Relaxed structures from a DFT study of Cl on Te's site in free-standing monolayer 2H-WTe2

They can include metastable forms and reference structures, such as a clean host or a free molecule. Learned potentials proposed many of the starting structures, and made any amorphous part.

A slab (ClTe71W36, charge -2, net moment 1 μB), relaxed in r2SCAN+rVV10:
108
Lattice="21.2283 0 0 -10.6142 18.3843 0 0 0 20" pbc="T T F"
Te 17.644 2.049 7.893
Te 3.541 2.045 8.181
Te 7.072 2.043 8.236
Te 10.611 2.03 8.229
Te -0.045 2.115 8.162
Te 1.793 5.104 8.202
Te 12.375 5.11 8.215
Te -3.536 8.146 8.215
Te -0.005 8.178 8.194
Te 7.078 8.166 8.227
Te 14.16 8.167 8.243
Te 1.764 11.234 8.225
Te 12.38 11.229 8.244
Te -3.544 14.3 8.221
Te 3.524 14.294 8.223
Te 7.076 14.276 8.206
Te 10.619 14.297 8.216
Te -8.904 17.389 8.218
Te -5.328 17.368 8.247
Te 1.784 17.37 8.213
Te 14.19 2.087 8.316
Te -1.748 5.038 8.298
Te 5.317 5.101 8.251
Te 8.851 5.098 8.26
Te 15.906 5.079 8.256
Te 3.531 8.171 8.26
Te 10.617 8.164 8.256
Te -5.309 11.228 8.25
Te -1.776 11.225 8.26
Te 5.298 11.231 8.256
Te 8.847 11.23 8.267
Te -7.092 14.308 8.256
Te 0.001 14.305 8.251
Te 8.816 17.348 8.257
Te -1.766 17.364 8.253
Te 5.376 17.367 8.308
W 3.484 0.037 10.011
W 7.066 0.013 10.033
W -0.022 0.086 9.982
W 17.768 0.314 9.996
W 19.164 2.802 9.957
W 5.281 3.03 10.032
W 8.845 3.035 10.041
W 16.2 2.973 10.022
W 1.823 3.065 9.978
W 12.312 3.113 10.041
W 3.528 6.102 10.032
W 7.082 6.144 10.042
W 10.637 6.114 10.045
W 14.095 6.131 10.039
W 17.666 6.134 10.021
W 0.095 6.178 10.007
W -1.767 9.145 10.028
W -5.284 9.171 10.037
W 1.723 9.205 10.03
W 5.328 9.178 10.04
W 8.83 9.167 10.045
W 12.396 9.19 10.044
W 14.141 12.25 10.04
W -3.55 12.28 10.036
W 0.017 12.25 10.034
W 3.505 12.261 10.036
W 7.066 12.277 10.039
W 10.633 12.281 10.041
W 5.316 15.22 10.029
W 8.839 15.225 10.03
W -5.297 15.316 10.033
W -1.792 15.309 10.035
W 1.782 15.345 10.034
W 12.344 15.349 10.033
W 0.029 18.38 10.037
W 3.52 18.366 10.029
Cl -0.024 2.111 11.422
Te 14.206 2.083 11.748
Te -1.728 4.987 11.688
Te 5.398 17.382 11.729
Te 3.5 2.037 11.84
Te 7.061 2.039 11.835
Te 1.768 5.072 11.817
Te 5.306 5.093 11.819
Te 8.848 5.095 11.826
Te 15.922 5.068 11.797
Te -3.526 8.132 11.842
Te -0.007 8.156 11.85
Te 3.521 8.165 11.808
Te 10.618 8.164 11.834
Te 14.167 8.164 11.838
Te -5.306 11.227 11.826
Te -1.774 11.218 11.806
Te 1.761 11.229 11.843
Te 5.295 11.234 11.822
Te 8.845 11.236 11.818
Te 12.382 11.233 11.841
Te -7.093 14.317 11.815
Te -3.547 14.303 11.849
Te 0.002 14.304 11.818
Te 3.528 14.299 11.844
Te -8.917 17.427 11.806
Te -5.347 17.379 11.804
Te -1.77 17.364 11.817
Te 8.823 17.384 11.755
Te 10.612 2.027 11.851
Te 12.382 5.107 11.869
Te 7.073 8.164 11.858
Te 7.076 14.289 11.86
Te 10.616 14.309 11.854
Te 1.792 17.37 11.854
Te 17.713 2.03 12.107

A slab (ClTe71W36, charge -2, net moment 1 μB), relaxed in r2SCAN+rVV10:
108
Lattice="21.2283 0 0 -10.6142 18.3843 0 0 0 20" pbc="T T F"
Te 17.645 2.048 7.893
Te 3.543 2.044 8.181
Te 7.073 2.042 8.236
Te 10.612 2.03 8.228
Te -0.043 2.115 8.162
Te 1.794 5.103 8.202
Te 12.376 5.109 8.215
Te -3.535 8.145 8.216
Te -0.004 8.178 8.193
Te 7.079 8.165 8.228
Te 14.161 8.167 8.243
Te 1.765 11.232 8.226
Te 12.381 11.229 8.244
Te -3.543 14.299 8.221
Te 3.525 14.293 8.223
Te 7.077 14.275 8.206
Te 10.62 14.297 8.216
Te -8.902 17.388 8.218
Te -5.327 17.367 8.247
Te 1.786 17.369 8.213
Te 14.191 2.086 8.316
Te -1.747 5.036 8.299
Te 5.318 5.1 8.251
Te 8.852 5.097 8.261
Te 15.907 5.078 8.256
Te 3.532 8.17 8.261
Te 10.618 8.163 8.256
Te -5.308 11.227 8.251
Te -1.775 11.224 8.261
Te 5.299 11.23 8.256
Te 8.848 11.229 8.267
Te -7.091 14.307 8.256
Te 0.002 14.304 8.251
Te 8.818 17.348 8.257
Te -1.764 17.363 8.254
Te 5.377 17.365 8.308
W 3.486 0.036 10.011
W 7.067 0.012 10.033
W -0.02 0.087 9.982
W 17.767 0.313 9.997
W 19.166 2.799 9.957
W 5.282 3.03 10.032
W 8.846 3.034 10.041
W 16.202 2.972 10.022
W 1.825 3.064 9.978
W 12.311 3.112 10.041
W 3.529 6.1 10.032
W 7.083 6.142 10.042
W 10.638 6.114 10.045
W 14.095 6.131 10.039
W 17.665 6.133 10.021
W 0.096 6.179 10.007
W -1.765 9.144 10.029
W -5.283 9.17 10.037
W 1.724 9.203 10.031
W 5.33 9.177 10.04
W 8.831 9.166 10.045
W 12.397 9.19 10.044
W 0.018 12.25 10.035
W 14.143 12.249 10.04
W -3.549 12.279 10.037
W 3.507 12.26 10.037
W 7.067 12.276 10.04
W 10.634 12.281 10.042
W 5.317 15.22 10.03
W 8.84 15.225 10.03
W -5.296 15.315 10.033
W -1.791 15.308 10.035
W 1.782 15.344 10.034
W 12.347 15.348 10.034
W 0.031 18.38 10.037
W 3.522 18.365 10.029
Cl -0.024 2.113 11.419
Te 14.207 2.082 11.748
Te -1.727 4.986 11.686
Te 5.399 17.381 11.729
Te 3.501 2.036 11.84
Te 7.062 2.038 11.835
Te 1.769 5.071 11.817
Te 5.307 5.092 11.82
Te 8.849 5.094 11.826
Te 15.922 5.066 11.797
Te -3.525 8.131 11.843
Te 3.522 8.164 11.808
Te 10.619 8.164 11.834
Te 14.168 8.164 11.838
Te -5.305 11.226 11.826
Te -1.772 11.217 11.806
Te 1.762 11.227 11.843
Te 5.296 11.233 11.822
Te 8.846 11.235 11.818
Te 12.383 11.233 11.841
Te -7.092 14.317 11.815
Te -3.545 14.302 11.849
Te 0.003 14.303 11.819
Te 3.529 14.298 11.844
Te -8.915 17.426 11.806
Te -5.346 17.378 11.804
Te -1.768 17.363 11.817
Te 8.824 17.384 11.756
Te 10.612 2.026 11.852
Te 12.383 5.107 11.869
Te -0.006 8.155 11.851
Te 7.074 8.163 11.858
Te 7.077 14.288 11.86
Te 10.617 14.309 11.855
Te 1.794 17.37 11.854
Te 17.714 2.03 12.107

A slab (ClTe71W36, charge -2, net moment 1 μB), relaxed in r2SCAN+rVV10:
108
Lattice="21.2283 0 0 -10.6142 18.3843 0 0 0 20" pbc="T T F"
Te 0.002 2.045 7.977
Te 7.079 2.04 8.372
Te 10.615 2.048 8.394
Te 14.152 2.04 8.371
Te 3.523 2.103 8.419
Te 17.711 2.107 8.423
Te -1.807 5.024 8.449
Te 5.332 5.118 8.362
Te 8.847 5.107 8.418
Te 12.383 5.107 8.418
Te 15.897 5.12 8.359
Te 0.002 8.136 8.357
Te -3.535 8.169 8.377
Te 3.538 8.169 8.378
Te 7.075 8.178 8.416
Te 10.615 8.173 8.387
Te 14.156 8.178 8.416
Te -5.307 11.234 8.389
Te -1.766 11.218 8.406
Te 1.77 11.219 8.405
Te 5.309 11.234 8.387
Te 8.841 11.236 8.419
Te 12.39 11.236 8.42
Te -7.072 14.3 8.371
Te -3.544 14.302 8.406
Te 0.002 14.295 8.371
Te 3.548 14.302 8.405
Te 7.076 14.301 8.371
Te 10.616 14.286 8.377
Te -8.914 17.367 8.431
Te -5.33 17.374 8.364
Te -1.777 17.366 8.404
Te 1.781 17.366 8.404
Te 5.334 17.374 8.361
Te 8.923 17.372 8.435
Te 1.808 5.02 8.451
W 0.013 0.372 10.118
W -1.484 2.836 10.119
W 1.493 2.826 10.119
W 3.537 0.015 10.156
W 7.041 0.009 10.182
W 10.616 0.012 10.188
W 14.193 0.008 10.181
W 17.692 0.017 10.155
W 8.834 3.038 10.195
W 12.397 3.038 10.194
W 5.38 3.122 10.185
W 15.848 3.127 10.184
W -0.001 6.121 10.159
W 7.056 6.124 10.199
W 14.175 6.123 10.198
W 3.625 6.152 10.185
W 10.616 6.153 10.202
W 17.601 6.151 10.185
W -1.75 9.149 10.184
W 1.753 9.149 10.184
W -5.28 9.205 10.196
W 5.282 9.206 10.196
W 8.863 9.18 10.203
W 12.367 9.18 10.203
W -3.549 12.244 10.19
W 3.553 12.244 10.189
W -7.048 12.279 10.196
W 0.002 12.271 10.186
W 7.049 12.278 10.195
W 10.615 12.276 10.199
W 8.848 15.248 10.184
W 12.385 15.247 10.185
W -5.333 15.342 10.183
W -1.749 15.308 10.185
W 1.753 15.308 10.184
W 5.336 15.344 10.182
Te 3.485 2.083 11.91
Te 17.748 2.088 11.905
Te -1.775 4.996 11.88
Te 1.775 4.992 11.878
Te -8.918 17.412 11.899
Te 8.927 17.417 11.893
Te 7.067 2.031 12.004
Te 10.616 2.041 11.992
Te 14.164 2.032 12.003
Cl 0.001 2.051 11.995
Te 5.32 5.111 12.02
Te 8.843 5.101 11.98
Te 12.387 5.101 11.98
Te 15.909 5.112 12.023
Te 0.002 8.112 11.993
Te -3.523 8.162 12.001
Te 3.525 8.162 12
Te 7.068 8.177 11.984
Te 10.615 8.173 12.019
Te 14.163 8.176 11.984
Te -5.301 11.237 12
Te -1.762 11.214 11.967
Te 1.766 11.215 11.967
Te 5.304 11.238 12
Te 8.837 11.243 11.98
Te 12.393 11.243 11.98
Te -7.071 14.315 12.006
Te -3.546 14.308 11.966
Te 0.002 14.296 11.999
Te 3.55 14.309 11.965
Te 7.075 14.316 12.005
Te 10.616 14.3 12.006
Te -5.351 17.387 11.982
Te -1.783 17.365 11.966
Te 1.787 17.365 11.965
Te 5.355 17.387 11.983

A slab (ClTe71W36, charge -2, net moment 3 μB), relaxed in r2SCAN+rVV10:
108
Lattice="21.2283 0 0 -10.6142 18.3843 0 0 0 20" pbc="T T F"
Te 0 2.041 8.017
Te 7.087 2.032 8.324
Te 14.142 2.032 8.324
Te -3.536 8.182 8.324
Te 0 8.154 8.337
Te 3.536 8.18 8.324
Te -7.063 14.293 8.324
Te 0.001 14.296 8.339
Te 7.064 14.293 8.324
Te -5.318 17.368 8.337
Te 5.32 17.368 8.338
Te 10.614 2.043 8.367
Te 3.521 2.091 8.384
Te 17.708 2.092 8.385
Te -1.805 5.063 8.385
Te 1.803 5.063 8.384
Te 5.313 5.107 8.353
Te 8.846 5.1 8.38
Te 12.382 5.1 8.38
Te 15.915 5.108 8.353
Te 7.073 8.171 8.38
Te 10.614 8.169 8.355
Te 14.155 8.172 8.38
Te -5.31 11.231 8.367
Te -1.767 11.226 8.369
Te 1.768 11.225 8.369
Te 5.311 11.231 8.367
Te 8.841 11.235 8.38
Te 12.387 11.235 8.38
Te -3.542 14.301 8.369
Te 3.543 14.301 8.369
Te 10.615 14.293 8.354
Te -8.897 17.353 8.385
Te -1.775 17.362 8.369
Te 1.776 17.362 8.369
Te 8.898 17.353 8.385
W 3.534 0.002 10.12
W 7.055 0.018 10.149
W 14.175 0.019 10.149
W 17.697 0.003 10.12
W 0 0.283 10.081
W -1.523 2.92 10.081
W 1.524 2.919 10.081
W 5.382 3.073 10.149
W 15.846 3.073 10.149
W 0 6.118 10.119
W 3.585 6.184 10.149
W 17.642 6.186 10.149
W -1.776 9.16 10.149
W 1.776 9.16 10.149
W 8.817 15.249 10.149
W 12.412 15.25 10.149
W -5.336 15.327 10.149
W 5.336 15.327 10.149
W 10.615 0.003 10.156
W 8.824 3.034 10.16
W 12.405 3.034 10.16
W 7.066 6.119 10.162
W 10.614 6.144 10.166
W 14.162 6.12 10.162
W -5.273 9.185 10.16
W 5.272 9.184 10.16
W 8.861 9.181 10.166
W 12.367 9.181 10.166
W -7.063 12.288 10.16
W -3.543 12.251 10.156
W 0.001 12.273 10.152
W 3.544 12.251 10.156
W 7.063 12.288 10.16
W 10.614 12.268 10.162
W -1.751 15.308 10.152
W 1.752 15.308 10.152
Cl 0 2.041 11.826
Te 3.477 2.077 11.865
Te 17.752 2.078 11.865
Te -1.771 5.033 11.865
Te 1.769 5.031 11.864
Te 8.842 5.095 11.947
Te 12.386 5.095 11.947
Te 0 8.126 11.94
Te 7.067 8.17 11.947
Te 14.161 8.171 11.947
Te -1.763 11.22 11.936
Te 1.764 11.22 11.935
Te 8.839 11.24 11.947
Te 12.389 11.241 11.947
Te -3.545 14.307 11.936
Te 3.546 14.307 11.936
Te -8.907 17.398 11.864
Te -5.342 17.381 11.94
Te -1.781 17.361 11.936
Te 1.783 17.362 11.936
Te 5.344 17.382 11.94
Te 8.908 17.398 11.865
Te 7.074 2.025 11.982
Te 10.614 2.039 11.951
Te 14.155 2.025 11.983
Te 5.301 5.1 11.956
Te 15.927 5.101 11.956
Te -3.524 8.174 11.982
Te 3.523 8.172 11.982
Te 10.614 8.169 11.978
Te -5.306 11.234 11.951
Te 5.306 11.233 11.951
Te -7.064 14.308 11.982
Te 0.001 14.296 11.966
Te 7.065 14.308 11.982
Te 10.615 14.306 11.956

A slab (ClTe71W36, charge -2, net moment 1 μB), relaxed in HSE06:
108
Lattice="21.1208 0 0 -10.5604 18.2912 0 0 0 20" pbc="T T F"
Te 0.001 2.029 7.984
Te 0 8.093 8.347
Te 7.048 2.027 8.369
Te 10.56 2.035 8.384
Te 14.073 2.028 8.369
Te 3.516 2.092 8.417
Te 17.608 2.098 8.424
Te 5.31 5.094 8.356
Te 8.802 5.081 8.414
Te 12.316 5.081 8.413
Te 15.807 5.097 8.352
Te -3.521 8.132 8.375
Te 3.52 8.13 8.376
Te 7.038 8.139 8.41
Te 10.559 8.132 8.382
Te 14.081 8.139 8.41
Te -5.281 11.179 8.38
Te -1.758 11.161 8.404
Te 1.759 11.161 8.404
Te 5.28 11.179 8.379
Te 8.793 11.179 8.415
Te 12.326 11.179 8.415
Te -7.037 14.226 8.372
Te -3.526 14.228 8.401
Te 0.001 14.223 8.366
Te 3.528 14.23 8.402
Te 7.039 14.228 8.373
Te 10.561 14.203 8.366
Te -8.869 17.27 8.431
Te -5.302 17.285 8.357
Te -1.767 17.277 8.4
Te 1.77 17.277 8.401
Te 5.305 17.286 8.355
Te 8.879 17.279 8.44
Te -1.806 4.995 8.456
Te 1.801 4.988 8.458
W 0.019 0.365 10.116
W -1.487 2.81 10.117
W 1.496 2.794 10.116
W 3.526 0.01 10.15
W 7.006 0.004 10.176
W 10.561 0.015 10.182
W 14.119 0.003 10.176
W 17.593 0.014 10.151
W 8.796 3.019 10.188
W 12.323 3.02 10.188
W 5.364 3.113 10.178
W 15.753 3.121 10.178
W -0.003 6.098 10.154
W 3.616 6.122 10.178
W 7.022 6.096 10.191
W 10.56 6.122 10.194
W 14.097 6.095 10.191
W 17.496 6.123 10.178
W -1.736 9.1 10.177
W 1.736 9.101 10.177
W 8.817 9.134 10.195
W 12.302 9.134 10.195
W -5.258 9.167 10.188
W 5.257 9.168 10.189
W -7.011 12.21 10.189
W -3.535 12.181 10.183
W 0 12.211 10.18
W 3.536 12.181 10.183
W 7.009 12.21 10.189
W 10.559 12.212 10.192
W -1.741 15.23 10.179
W 1.742 15.231 10.179
W 8.815 15.157 10.18
W 12.309 15.155 10.18
W -5.302 15.268 10.177
W 5.304 15.272 10.177
Te 3.48 2.071 11.902
Te 17.643 2.079 11.895
Te -1.775 4.97 11.861
Te 1.77 4.963 11.859
Te -8.87 17.315 11.89
Te 8.882 17.323 11.88
Cl -0.003 2.038 11.968
Te 7.036 2.019 11.994
Te 10.56 2.029 11.988
Te 14.084 2.021 11.993
Te 5.299 5.088 12.013
Te 8.798 5.075 11.97
Te 12.32 5.075 11.97
Te 15.817 5.091 12.016
Te -3.509 8.125 11.989
Te 0 8.07 11.99
Te 3.508 8.123 11.989
Te 7.031 8.138 11.974
Te 10.559 8.131 12.009
Te 14.088 8.138 11.974
Te -5.276 11.182 11.995
Te -1.755 11.156 11.957
Te 1.755 11.157 11.957
Te 5.275 11.182 11.996
Te 8.79 11.184 11.971
Te 12.329 11.184 11.971
Te -7.035 14.241 11.993
Te -3.528 14.235 11.958
Te 0.001 14.223 11.992
Te 3.53 14.236 11.957
Te 7.037 14.242 11.993
Te 10.561 14.216 12.007
Te -5.323 17.297 11.977
Te -1.773 17.276 11.958
Te 1.776 17.277 11.957
Te 5.325 17.299 11.98

A slab (ClTe71W36, charge -2, net moment 3 μB), relaxed in HSE06:
108
Lattice="21.1208 0 0 -10.5604 18.2912 0 0 0 20" pbc="T T F"
Te 0 2.031 8.03
Te 7.056 2.023 8.323
Te 10.561 2.031 8.348
Te 14.065 2.023 8.324
Te 5.303 5.093 8.328
Te 15.818 5.093 8.329
Te -3.521 8.146 8.323
Te 0 8.112 8.321
Te 3.52 8.146 8.322
Te 10.561 8.129 8.342
Te -5.28 11.178 8.348
Te 5.279 11.178 8.347
Te -7.026 14.217 8.323
Te 0 14.226 8.33
Te 7.026 14.217 8.323
Te 10.56 14.2 8.329
Te -5.294 17.282 8.322
Te 5.294 17.282 8.322
Te 3.515 2.091 8.388
Te 17.606 2.091 8.389
Te -1.809 5.045 8.389
Te 1.809 5.045 8.388
Te 8.805 5.075 8.374
Te 12.316 5.075 8.375
Te 7.038 8.135 8.374
Te 14.083 8.135 8.375
Te -1.758 11.171 8.363
Te 1.758 11.171 8.363
Te 8.794 11.176 8.374
Te 12.327 11.176 8.375
Te -3.525 14.23 8.363
Te 3.525 14.23 8.363
Te -8.855 17.249 8.388
Te 8.855 17.249 8.389
Te -1.766 17.276 8.363
Te 1.767 17.276 8.363
W 7.012 0.01 10.139
W 10.56 0.012 10.146
W 14.109 0.009 10.139
W 0 0.267 10.075
W -1.528 2.913 10.075
W 1.528 2.914 10.075
W 8.796 3.014 10.15
W 5.372 3.092 10.139
W 15.748 3.092 10.14
W 0 6.101 10.111
W 3.604 6.153 10.138
W 17.516 6.154 10.139
W -1.755 9.115 10.139
W 1.755 9.115 10.138
W 5.248 9.158 10.149
W -3.532 12.187 10.146
W 0 12.215 10.143
W 3.531 12.187 10.145
W 7.013 12.214 10.15
W 8.793 15.14 10.139
W 12.328 15.14 10.139
W -1.742 15.231 10.143
W 1.741 15.231 10.143
W -5.303 15.261 10.139
W 5.304 15.261 10.139
W -7.036 18.288 10.111
W 7.036 18.288 10.112
W 12.325 3.014 10.15
W 7.029 6.09 10.151
W 10.56 6.12 10.156
W 14.092 6.09 10.152
W 8.821 9.133 10.155
W 12.3 9.133 10.156
W -5.248 9.158 10.15
W -7.013 12.214 10.15
W 10.56 12.206 10.152
Cl 0 2.032 11.78
Te 3.474 2.077 11.843
Te 17.647 2.077 11.844
Te -1.776 5.017 11.843
Te 1.776 5.017 11.843
Te -8.863 17.292 11.844
Te 8.863 17.292 11.844
Te 8.801 5.07 11.931
Te 12.319 5.07 11.932
Te 0 8.086 11.936
Te 7.032 8.134 11.931
Te 14.089 8.134 11.932
Te -1.755 11.165 11.922
Te 1.755 11.165 11.922
Te 8.791 11.181 11.931
Te 12.329 11.181 11.932
Te -3.528 14.236 11.922
Te 3.528 14.236 11.922
Te -5.317 17.296 11.937
Te -1.773 17.276 11.922
Te 1.773 17.276 11.922
Te 5.317 17.295 11.937
Te 7.042 2.017 11.964
Te 10.56 2.026 11.951
Te 14.078 2.017 11.964
Te 5.292 5.087 11.961
Te 15.829 5.087 11.962
Te -3.508 8.138 11.964
Te 3.508 8.138 11.963
Te 10.56 8.129 11.97
Te -5.275 11.18 11.951
Te 5.275 11.18 11.95
Te -7.027 14.231 11.964
Te 0 14.225 11.956
Te 7.027 14.231 11.964
Te 10.56 14.212 11.961

A slab (ClTe71W36, charge +1), relaxed in HSE06:
108
Lattice="21.1208 0 0 -10.5604 18.2912 0 0 0 20" pbc="T T F"
Te 0 2.035 8.136
Te 3.519 2.049 8.233
Te 17.602 2.049 8.233
Te -1.771 5.076 8.233
Te 1.771 5.076 8.233
Te -8.813 17.273 8.233
Te 8.813 17.273 8.233
Te 7.04 2.04 8.259
Te 10.56 2.039 8.265
Te 14.081 2.04 8.259
Te 5.285 5.086 8.257
Te 8.802 5.086 8.266
Te 12.319 5.086 8.266
Te 15.836 5.086 8.257
Te -3.524 8.129 8.259
Te 0 8.13 8.251
Te 3.524 8.13 8.259
Te 7.043 8.133 8.266
Te 10.56 8.132 8.268
Te 14.078 8.132 8.266
Te -5.283 11.179 8.265
Te -1.762 11.179 8.261
Te 1.762 11.179 8.261
Te 5.283 11.179 8.265
Te 8.802 11.178 8.266
Te 12.319 11.178 8.266
Te -7.045 14.228 8.259
Te -3.522 14.229 8.261
Te 0 14.23 8.262
Te 3.523 14.229 8.261
Te 7.045 14.228 8.259
Te 10.56 14.224 8.257
Te -5.283 17.279 8.252
Te -1.761 17.28 8.261
Te 1.761 17.28 8.261
Te 5.283 17.279 8.252
W 3.494 0.018 10.029
W 17.627 0.018 10.029
W 0 0.055 9.999
W -1.715 3.025 9.999
W 1.715 3.025 9.998
W 0 6.07 10.028
W 7.032 0.008 10.053
W 10.56 0.005 10.059
W 14.089 0.008 10.053
W 5.265 3.053 10.052
W 8.796 3.054 10.061
W 12.325 3.054 10.061
W 15.855 3.053 10.052
W -3.514 6.087 10.052
W 3.514 6.087 10.051
W 7.038 6.099 10.062
W 10.56 6.101 10.065
W 14.083 6.099 10.062
W -5.28 9.143 10.061
W -1.76 9.139 10.053
W 1.76 9.139 10.053
W 5.28 9.143 10.061
W 8.801 9.148 10.065
W 12.32 9.148 10.066
W -7.045 12.2 10.061
W -3.522 12.196 10.059
W 0 12.193 10.057
W 3.522 12.196 10.059
W 7.045 12.2 10.061
W 10.56 12.2 10.062
W -1.763 15.247 10.057
W 1.763 15.247 10.057
W -8.809 15.258 10.052
W -5.289 15.25 10.053
W 5.289 15.25 10.053
W 8.809 15.258 10.052
Cl 0 2.036 11.46
Te 3.477 2.041 11.825
Te 17.644 2.041 11.825
Te -1.743 5.044 11.825
Te 1.743 5.044 11.825
Te 0 8.105 11.839
Te -8.827 17.313 11.825
Te -5.304 17.292 11.839
Te 5.304 17.292 11.839
Te 8.827 17.313 11.825
Te 7.028 2.037 11.852
Te 10.56 2.036 11.856
Te 14.093 2.036 11.852
Te 5.273 5.08 11.854
Te 8.798 5.083 11.861
Te 12.323 5.083 11.861
Te 15.847 5.08 11.854
Te -3.515 8.121 11.852
Te 3.515 8.121 11.852
Te 7.038 8.131 11.861
Te 10.56 8.132 11.864
Te 14.082 8.131 11.861
Te -5.281 11.18 11.856
Te -1.759 11.174 11.852
Te 1.76 11.174 11.852
Te 5.281 11.18 11.856
Te 8.801 11.183 11.861
Te 12.32 11.183 11.861
Te -7.047 14.24 11.852
Te -3.526 14.233 11.852
Te 0 14.229 11.852
Te 3.526 14.233 11.852
Te 7.047 14.24 11.852
Te 10.56 14.237 11.855
Te -1.767 17.281 11.852
Te 1.767 17.281 11.852

A slab (ClTe71W36, net moment 1 μB), relaxed in HSE06:
108
Lattice="21.1208 0 0 -10.5604 18.2912 0 0 0 20" pbc="T T F"
Te 0.002 2.123 8.082
Te 3.499 2.045 8.27
Te 7.026 2.03 8.308
Te 10.561 2.03 8.289
Te 14.096 2.03 8.305
Te 17.624 2.045 8.27
Te -1.775 5.096 8.272
Te 1.778 5.096 8.273
Te 5.28 5.082 8.277
Te 8.8 5.075 8.304
Te 12.322 5.075 8.306
Te 15.842 5.081 8.276
Te -3.522 8.136 8.292
Te 0.001 8.142 8.269
Te 3.523 8.136 8.291
Te 7.04 8.12 8.306
Te 10.561 8.118 8.291
Te 14.082 8.12 8.303
Te -5.28 11.17 8.287
Te -1.76 11.182 8.294
Te 1.761 11.182 8.296
Te 5.281 11.17 8.287
Te 8.794 11.16 8.313
Te 12.327 11.161 8.315
Te -7.036 14.205 8.269
Te -3.53 14.228 8.311
Te 0 14.228 8.281
Te 3.53 14.228 8.309
Te 7.037 14.205 8.271
Te 10.561 14.175 8.26
Te -8.863 17.248 8.344
Te 8.867 17.249 8.342
Te -5.297 17.272 8.265
Te -1.764 17.276 8.296
Te 1.765 17.276 8.297
Te 5.299 17.272 8.264
W 0.001 0.284 10.025
W -1.671 3.037 10.025
W 1.675 3.037 10.025
W 3.523 0.014 10.059
W 10.56 0.009 10.09
W 17.601 0.012 10.058
W 8.806 3.04 10.093
W 12.318 3.037 10.093
W 5.244 3.067 10.083
W 15.876 3.066 10.082
W 0.001 6.103 10.056
W 3.534 6.098 10.083
W 7.024 6.08 10.095
W 10.56 6.1 10.098
W 14.099 6.082 10.094
W 17.589 6.095 10.082
W -5.277 9.148 10.093
W -1.749 9.14 10.083
W 1.751 9.138 10.083
W 5.275 9.148 10.094
W 8.809 9.12 10.099
W 12.314 9.117 10.099
W -7.014 12.197 10.094
W -3.529 12.177 10.09
W -0.001 12.206 10.088
W 3.531 12.179 10.09
W 7.016 12.195 10.094
W 10.559 12.191 10.096
W 8.815 15.124 10.083
W 12.308 15.122 10.084
W -1.747 15.243 10.088
W 1.749 15.241 10.088
W -5.316 15.26 10.085
W 5.314 15.26 10.084
W -3.548 18.272 10.084
W 3.55 18.273 10.083
Cl 0.002 2.145 11.59
Te 3.453 2.037 11.848
Te 17.67 2.037 11.845
Te -1.746 5.063 11.843
Te 1.748 5.064 11.843
Te -8.871 17.289 11.782
Te 8.874 17.29 11.783
Te 7.014 2.026 11.867
Te 10.561 2.027 11.896
Te 14.108 2.026 11.868
Te 5.268 5.075 11.898
Te 8.796 5.071 11.888
Te 12.326 5.071 11.885
Te 15.854 5.075 11.897
Te -3.512 8.127 11.88
Te 0 8.115 11.88
Te 3.513 8.128 11.882
Te 7.034 8.118 11.887
Te 10.561 8.118 11.907
Te 14.088 8.118 11.888
Te -5.276 11.171 11.899
Te -1.757 11.176 11.881
Te 1.758 11.176 11.879
Te 5.277 11.172 11.899
Te 8.792 11.165 11.88
Te 12.329 11.165 11.878
Te -7.037 14.219 11.907
Te -3.533 14.233 11.864
Te 0 14.228 11.895
Te 3.534 14.233 11.866
Te 7.038 14.219 11.905
Te 10.561 14.188 11.918
Te -5.319 17.285 11.887
Te -1.77 17.277 11.88
Te 1.771 17.277 11.878
Te 5.321 17.285 11.886
